Relaxed structures: Mo0.5W0.5Se2 on WS2

In the stack, the two sheets are strained by up to about 3% to share a cell.

The stack (Mo6S26Se24W19), relaxed in r2SCAN+rVV10:
75
Lattice="11.4488 0 0 5.7249 9.9153 0 0 0 23.9368" pbc="T T F"
S 6.605 0.254 7.002
S 3.523 1.017 7.001
S 11.889 1.779 7
S 8.807 2.542 7.001
S 5.725 3.305 7
S 2.643 4.068 7.001
S 11.009 4.831 7
S 7.927 5.593 7.001
S 4.845 6.356 7.001
S 13.21 7.119 7
S 10.128 7.881 7
S 7.046 8.645 6.999
S 15.413 9.406 6.999
W 0 0 8.561
W 8.366 0.762 8.563
W 5.285 1.526 8.564
W 2.201 2.289 8.563
W 10.568 3.052 8.563
W 7.486 3.814 8.564
W 4.404 4.575 8.564
W 12.77 5.339 8.564
W 9.689 6.102 8.563
W 6.606 6.864 8.562
W 14.972 7.626 8.562
W 11.89 8.389 8.564
W 8.808 9.153 8.562
S 6.605 0.253 10.128
S 3.521 1.019 10.125
S 11.886 1.78 10.124
S 8.807 2.541 10.128
S 5.726 3.306 10.129
S 2.641 4.068 10.128
S 11.009 4.831 10.129
S 7.93 5.595 10.125
S 4.847 6.354 10.124
S 13.211 7.117 10.128
S 10.129 7.883 10.126
S 7.046 8.646 10.12
S 15.412 9.403 10.123
Se 4.128 0.169 13.611
Se 9.85 0.173 13.611
Se 1.268 1.823 13.612
Se 6.988 1.823 13.605
Se 4.126 3.474 13.606
Se 9.851 3.476 13.609
Se 6.986 5.126 13.611
Se 12.713 5.127 13.605
Se 4.124 6.783 13.612
Se 9.849 6.777 13.607
Se 6.988 8.43 13.613
Se 12.712 8.435 13.609
Mo 0.307 0.166 15.275
W 6.038 0.175 15.273
W 3.176 1.828 15.273
Mo 8.894 1.819 15.274
Mo 6.031 3.47 15.274
W 11.762 3.481 15.273
Mo 3.169 5.122 15.273
W 8.899 5.132 15.273
W 6.037 6.785 15.274
Mo 11.756 6.775 15.273
Mo 8.895 8.427 15.274
W 14.624 8.439 15.274
Se 4.127 0.17 16.936
Se 9.85 0.169 16.938
Se 1.264 1.823 16.936
Se 6.988 1.822 16.938
Se 4.126 3.474 16.938
Se 9.851 3.476 16.935
Se 6.989 5.128 16.936
Se 12.713 5.127 16.938
Se 4.127 6.781 16.936
Se 9.85 6.779 16.938
Se 6.988 8.432 16.939
Se 12.714 8.433 16.935
